Relaxed structures from a DFT study of these cases:
- the reaction Zn(OH)* + F* + H2O(g) → Zn(OH)2* + HF(g) at a top Zn atom (originally bonded to 4 F and 1 O) on fluorinated wurtzite ZnO(10-10), with 11.9 F per nm²
- the reaction Zn(OH)2* → Zn vacancy + Zn(OH)2(g) at a top Zn atom (originally bonded to 4 F and 1 O) on fluorinated wurtzite ZnO(10-10), with 11.9 F per nm²
- the reaction Zn* + 2 F* → Zn vacancy + ZnF2(g) at a top Zn atom (originally bonded to 4 F and 1 O) on fluorinated wurtzite ZnO(10-10), with 11.9 F per nm²
- the reaction Zn* + 2 F* + 2 H2O(g) → Zn vacancy + Zn(OH)2(g) + 2 HF(g) at a top Zn atom (originally bonded to 4 F and 1 O) on fluorinated wurtzite ZnO(10-10), with 11.9 F per nm²
- a top Zn atom (originally bonded to 4 F and 1 O) carrying 1 OH (the surface has 1 F fewer) on fluorinated wurtzite ZnO(10-10), with 11.9 F per nm²
- a top Zn atom (originally bonded to 4 F and 1 O) carrying 2 OH (the surface has 2 F fewer) on fluorinated wurtzite ZnO(10-10), with 11.9 F per nm²

They can include metastable forms and reference structures, such as a clean host or a free molecule. Learned potentials proposed many of the starting structures, and made any amorphous part.

A slab (30 F, 2 H, 50 O and 64 Zn atoms), relaxed in r2SCAN+rVV10 with the first 72 atoms held:
146
Lattice="12.232 0 0 -5.4269 10.9622 0 0 0 32.5" pbc="T T F"
F 7.604 2.604 6
F 3.189 5.344 6
F -1.225 8.085 6
F 6.592 10.825 6
F 5.708 0.108 6.566
F 1.293 2.848 6.566
F 9.11 5.589 6.566
F 4.696 8.329 6.566
Zn 0.763 1.065 7.164
Zn 8.58 3.806 7.164
Zn 4.166 6.546 7.164
Zn -0.249 9.287 7.164
Zn 6.806 1.475 7.353
Zn 2.391 4.216 7.353
Zn -2.023 6.957 7.353
Zn 5.794 9.697 7.353
O 2.419 0.333 7.753
O 10.237 3.073 7.753
O 5.822 5.814 7.753
O 1.407 8.554 7.753
F 8.484 0.379 7.923
F 4.069 3.119 7.923
F -0.345 5.86 7.923
F 7.472 8.6 7.923
O 11.643 0.29 8.563
Zn 10.093 1.431 8.645
O 7.228 3.031 8.563
Zn 5.678 4.171 8.645
O 2.813 5.771 8.563
Zn 1.264 6.912 8.645
O -1.601 8.512 8.563
Zn -3.151 9.652 8.645
Zn 3.641 1.34 8.679
Zn -0.774 4.081 8.679
Zn 7.043 6.822 8.679
Zn 2.629 9.562 8.679
F 5.519 0.695 8.988
F 1.105 3.436 8.988
F 8.922 6.176 8.988
F 4.507 8.917 8.988
Zn 12.2 0.006 10.413
Zn 7.785 2.747 10.413
Zn 3.371 5.487 10.413
Zn -1.044 8.228 10.413
O 9.46 1.704 10.505
O 5.045 4.444 10.505
O 0.63 7.185 10.505
O -3.784 9.925 10.505
O 3.331 1.725 10.573
O -1.083 4.466 10.573
O 6.734 7.206 10.573
O 2.319 9.947 10.573
Zn 6.114 0.017 10.766
Zn 1.699 2.757 10.766
Zn -2.716 5.498 10.766
Zn 5.102 8.238 10.766
Zn 9.171 0.023 11.44
Zn 10.832 2.724 11.447
Zn 4.756 2.763 11.44
Zn 0.342 5.504 11.44
Zn 6.417 5.465 11.447
Zn -4.073 8.244 11.44
Zn 2.002 8.205 11.447
Zn -2.412 10.946 11.447
O 0.27 1.677 11.48
O 6.446 1.766 11.519
O 8.087 4.417 11.48
O 2.031 4.507 11.519
O -2.384 7.247 11.519
O 3.673 7.158 11.48
O -0.742 9.898 11.48
O 5.433 9.988 11.519
O 2.479 0.295 13.337
O 8.664 0.39 13.306
O 10.295 3.034 13.334
O 4.249 3.13 13.304
O 5.884 5.788 13.338
O -0.167 5.877 13.304
O 1.467 8.517 13.341
O 7.654 8.604 13.31
Zn -0.219 9.547 13.346
Zn 0.8 1.336 13.355
Zn 6.988 1.411 13.373
Zn 8.617 4.076 13.352
Zn 2.576 4.153 13.374
Zn 4.189 6.803 13.357
Zn -1.852 6.888 13.382
Zn 5.977 9.627 13.375
Zn 3.914 1.377 14.045
Zn -0.492 4.111 14.019
Zn 2.902 9.601 14.047
Zn 7.326 6.852 14.064
O 5.553 0.339 14.206
O 1.147 3.088 14.226
O 8.96 5.815 14.241
O 4.536 8.561 14.208
O 11.675 0.335 14.327
O 7.257 3.079 14.326
O -1.572 8.559 14.339
Zn 9.999 1.369 14.418
Zn 5.583 4.12 14.404
O 2.836 5.811 14.357
Zn 1.162 6.854 14.421
Zn -3.252 9.595 14.419
F 3.318 2.013 15.829
F -1.077 4.753 15.797
F 6.724 7.543 15.835
F 2.309 10.262 15.83
Zn 1.443 2.779 16.14
Zn 9.292 5.424 16.15
Zn 4.833 8.188 16.102
Zn 0.432 10.918 16.096
Zn 0.076 0.091 16.189
Zn 7.889 2.813 16.179
O 5.024 4.404 16.242
Zn 3.424 5.512 16.233
Zn -0.939 8.293 16.195
O 9.431 1.666 16.258
O 0.61 7.146 16.273
O -3.809 9.896 16.265
F 6.284 1.732 16.884
F -2.549 7.226 16.886
F 5.272 9.965 16.876
O 0.193 1.751 17.035
O 1.919 4.445 17.115
O 8.016 4.46 17.061
O 3.643 7.186 17.072
O -0.789 9.948 17.067
Zn 4.624 2.826 17.414
Zn 9.043 0.112 17.469
Zn 0.177 5.59 17.462
Zn 8.007 8.33 17.458
Zn 10.775 2.512 17.63
Zn 6.352 5.196 17.624
Zn -2.451 10.681 17.638
Zn 1.985 7.919 17.654
H 2.148 4.231 18.032
F 3.486 1.511 18.263
O -1.073 4.333 18.262
F 6.921 6.958 18.261
F 2.523 9.703 18.259
F 9.846 1.255 18.812
F 5.346 3.996 18.794
F 1.025 6.719 18.84
F -3.399 9.452 18.811
H -1.294 4.49 19.185

A slab (30 F, 2 H, 50 O and 64 Zn atoms), relaxed in r2SCAN+rVV10 with the first 72 atoms held:
146
Lattice="12.232 0 0 -5.4269 10.9622 0 0 0 32.5" pbc="T T F"
F 7.604 2.604 6
F 3.189 5.344 6
F -1.225 8.085 6
F 6.592 10.825 6
F 5.708 0.108 6.566
F 1.293 2.848 6.566
F 9.11 5.589 6.566
F 4.696 8.329 6.566
Zn 0.763 1.065 7.164
Zn 8.58 3.806 7.164
Zn 4.166 6.546 7.164
Zn -0.249 9.287 7.164
Zn 6.806 1.475 7.353
Zn 2.391 4.216 7.353
Zn -2.023 6.957 7.353
Zn 5.794 9.697 7.353
O 2.419 0.333 7.753
O 10.237 3.073 7.753
O 5.822 5.814 7.753
O 1.407 8.554 7.753
F 8.484 0.379 7.923
F 4.069 3.119 7.923
F -0.345 5.86 7.923
F 7.472 8.6 7.923
O 11.643 0.29 8.563
Zn 10.093 1.431 8.645
O 7.228 3.031 8.563
Zn 5.678 4.171 8.645
O 2.813 5.771 8.563
Zn 1.264 6.912 8.645
O -1.601 8.512 8.563
Zn -3.151 9.652 8.645
Zn 3.641 1.34 8.679
Zn -0.774 4.081 8.679
Zn 7.043 6.822 8.679
Zn 2.629 9.562 8.679
F 5.519 0.695 8.988
F 1.105 3.436 8.988
F 8.922 6.176 8.988
F 4.507 8.917 8.988
Zn 12.2 0.006 10.413
Zn 7.785 2.747 10.413
Zn 3.371 5.487 10.413
Zn -1.044 8.228 10.413
O 9.46 1.704 10.505
O 5.045 4.444 10.505
O 0.63 7.185 10.505
O -3.784 9.925 10.505
O 3.331 1.725 10.573
O -1.083 4.466 10.573
O 6.734 7.206 10.573
O 2.319 9.947 10.573
Zn 6.114 0.017 10.766
Zn 1.699 2.757 10.766
Zn -2.716 5.498 10.766
Zn 5.102 8.238 10.766
Zn 9.171 0.023 11.44
Zn 10.832 2.724 11.447
Zn 4.756 2.763 11.44
Zn 0.342 5.504 11.44
Zn 6.417 5.465 11.447
Zn -4.073 8.244 11.44
Zn 2.002 8.205 11.447
Zn -2.412 10.946 11.447
O 0.27 1.677 11.48
O 6.446 1.766 11.519
O 8.087 4.417 11.48
O 2.031 4.507 11.519
O -2.384 7.247 11.519
O 3.673 7.158 11.48
O -0.742 9.898 11.48
O 5.433 9.988 11.519
O 2.476 0.296 13.337
O 8.665 0.389 13.307
O 10.301 3.04 13.342
O 4.246 3.127 13.304
Zn 8.617 4.073 13.348
O 5.881 5.783 13.335
O -0.168 5.87 13.305
O 1.472 8.519 13.338
O 7.653 8.611 13.307
Zn -0.216 9.545 13.346
Zn 0.799 1.342 13.357
Zn 6.988 1.41 13.374
Zn 2.569 4.147 13.377
Zn 4.187 6.801 13.355
Zn -1.844 6.893 13.379
Zn 5.974 9.629 13.374
Zn 3.917 1.372 14.041
Zn 7.316 6.86 14.05
Zn -0.5 4.122 14.056
Zn 2.904 9.6 14.051
O 5.555 0.338 14.208
O 1.138 3.089 14.242
O 8.953 5.823 14.22
O 4.537 8.558 14.208
O 11.673 0.337 14.326
O 7.261 3.078 14.33
O -1.565 8.557 14.343
Zn 9.997 1.371 14.416
Zn 5.582 4.116 14.404
O 2.841 5.804 14.352
Zn 1.169 6.854 14.415
Zn -3.243 9.591 14.417
F 3.324 1.999 15.827
F -1.099 4.796 15.839
F 6.726 7.53 15.831
F 2.31 10.276 15.832
Zn 9.245 5.452 16.12
Zn 4.834 8.173 16.101
Zn 0.426 10.918 16.101
Zn 0.075 0.065 16.177
Zn 1.45 2.757 16.152
Zn 7.894 2.81 16.185
O 5.027 4.403 16.24
Zn 3.421 5.507 16.231
Zn -0.913 8.284 16.201
O 9.433 1.657 16.263
O 0.624 7.136 16.254
O -3.808 9.881 16.262
F 6.285 1.733 16.888
F -2.539 7.222 16.895
F 5.266 9.956 16.868
O 0.223 1.709 17.056
O 1.923 4.428 17.108
O 8.022 4.459 17.067
O 3.645 7.178 17.075
O -0.798 9.947 17.065
Zn 4.62 2.829 17.413
Zn 9.025 0.087 17.456
Zn 0.178 5.569 17.457
Zn 8.017 8.323 17.466
Zn 10.791 2.422 17.645
Zn 6.352 5.191 17.63
Zn -2.463 10.688 17.625
Zn 1.99 7.879 17.713
H 2.143 4.241 18.032
F 3.484 1.512 18.261
F -0.963 4.201 18.271
F 6.922 6.956 18.261
F 2.51 9.69 18.266
F 9.831 1.205 18.818
F 5.323 4.008 18.796
O 1.022 6.649 18.846
F -3.395 9.454 18.812
H 0.651 6.853 19.706

A slab (30 F, 2 H, 50 O and 64 Zn atoms), relaxed in r2SCAN+rVV10 with the first 72 atoms held:
146
Lattice="12.232 0 0 -5.4269 10.9622 0 0 0 32.5" pbc="T T F"
F 7.604 2.604 6
F 3.189 5.344 6
F -1.225 8.085 6
F 6.592 10.825 6
F 5.708 0.108 6.566
F 1.293 2.848 6.566
F 9.11 5.589 6.566
F 4.696 8.329 6.566
Zn 0.763 1.065 7.164
Zn 8.58 3.806 7.164
Zn 4.166 6.546 7.164
Zn -0.249 9.287 7.164
Zn 6.806 1.475 7.353
Zn 2.391 4.216 7.353
Zn -2.023 6.957 7.353
Zn 5.794 9.697 7.353
O 2.419 0.333 7.753
O 10.237 3.073 7.753
O 5.822 5.814 7.753
O 1.407 8.554 7.753
F 8.484 0.379 7.923
F 4.069 3.119 7.923
F -0.345 5.86 7.923
F 7.472 8.6 7.923
O 11.643 0.29 8.563
Zn 10.093 1.431 8.645
O 7.228 3.031 8.563
Zn 5.678 4.171 8.645
O 2.813 5.771 8.563
Zn 1.264 6.912 8.645
O -1.601 8.512 8.563
Zn -3.151 9.652 8.645
Zn 3.641 1.34 8.679
Zn -0.774 4.081 8.679
Zn 7.043 6.822 8.679
Zn 2.629 9.562 8.679
F 5.519 0.695 8.988
F 1.105 3.436 8.988
F 8.922 6.176 8.988
F 4.507 8.917 8.988
Zn 12.2 0.006 10.413
Zn 7.785 2.747 10.413
Zn 3.371 5.487 10.413
Zn -1.044 8.228 10.413
O 9.46 1.704 10.505
O 5.045 4.444 10.505
O 0.63 7.185 10.505
O -3.784 9.925 10.505
O 3.331 1.725 10.573
O -1.083 4.466 10.573
O 6.734 7.206 10.573
O 2.319 9.947 10.573
Zn 6.114 0.017 10.766
Zn 1.699 2.757 10.766
Zn -2.716 5.498 10.766
Zn 5.102 8.238 10.766
Zn 9.171 0.023 11.44
Zn 10.832 2.724 11.447
Zn 4.756 2.763 11.44
Zn 0.342 5.504 11.44
Zn 6.417 5.465 11.447
Zn -4.073 8.244 11.44
Zn 2.002 8.205 11.447
Zn -2.412 10.946 11.447
O 0.27 1.677 11.48
O 6.446 1.766 11.519
O 8.087 4.417 11.48
O 2.031 4.507 11.519
O -2.384 7.247 11.519
O 3.673 7.158 11.48
O -0.742 9.898 11.48
O 5.433 9.988 11.519
O 2.483 0.292 13.343
O 8.661 0.387 13.307
Zn 0.799 1.324 13.345
O 10.294 3.031 13.334
O 4.251 3.129 13.307
O 5.889 5.785 13.343
O -0.167 5.874 13.303
Zn 4.201 6.813 13.348
O 1.465 8.513 13.343
O 7.655 8.603 13.312
Zn -0.218 9.547 13.348
Zn 6.985 1.41 13.374
Zn 8.617 4.074 13.352
Zn 2.578 4.155 13.372
Zn -1.848 6.888 13.382
Zn 5.979 9.628 13.375
Zn -0.494 4.113 14.022
Zn 3.912 1.38 14.054
Zn 7.333 6.849 14.066
Zn 2.895 9.599 14.051
O 5.549 0.341 14.211
O 1.144 3.08 14.196
O 8.966 5.812 14.24
O 4.537 8.567 14.211
O 11.677 0.334 14.334
O 7.256 3.078 14.329
O 2.844 5.821 14.333
O -1.566 8.554 14.343
Zn 9.998 1.367 14.414
Zn 5.582 4.116 14.413
Zn 1.159 6.847 14.432
Zn -3.244 9.588 14.423
F 3.311 2.055 15.834
F -1.074 4.724 15.808
F 6.723 7.535 15.839
F 2.306 10.261 15.836
Zn 1.425 2.732 16.096
Zn 9.311 5.412 16.146
Zn 4.838 8.2 16.104
Zn 0.43 10.927 16.103
Zn 0.083 0.081 16.193
Zn 7.883 2.807 16.183
Zn 3.46 5.553 16.189
Zn -0.918 8.275 16.198
O 9.432 1.664 16.258
O 5.011 4.405 16.255
O 0.615 7.121 16.28
O -3.804 9.887 16.27
F 6.269 1.746 16.882
F 1.865 4.485 16.908
F -2.544 7.217 16.886
F 5.285 9.967 16.886
O 0.206 1.743 17.048
O 8.02 4.46 17.054
O 3.647 7.197 17.075
O -0.779 9.933 17.064
Zn 9.052 0.119 17.469
Zn 4.597 2.844 17.452
Zn 0.178 5.605 17.547
Zn 8.014 8.316 17.455
Zn 10.78 2.505 17.619
Zn 6.361 5.194 17.624
Zn -2.439 10.653 17.647
Zn 1.992 7.919 17.692
F 3.515 1.473 18.265
O -1.078 4.312 18.267
F 6.922 6.955 18.27
F 2.556 9.715 18.274
F 9.869 1.25 18.815
F 5.381 3.994 18.81
F -3.392 9.428 18.818
O 0.943 6.808 18.873
H -1.318 4.454 19.187
H 1.288 6.527 19.723

A molecule (2 H, 2 O and 1 Zn atoms), relaxed in r2SCAN+rVV10:
5
pbc="F F F"
Zn -0.054 0.122 0.1
O -0.012 1.313 -1.18
H 0.789 1.279 -1.709
O -0.156 -0.934 1.49
H -0.567 -1.78 1.299
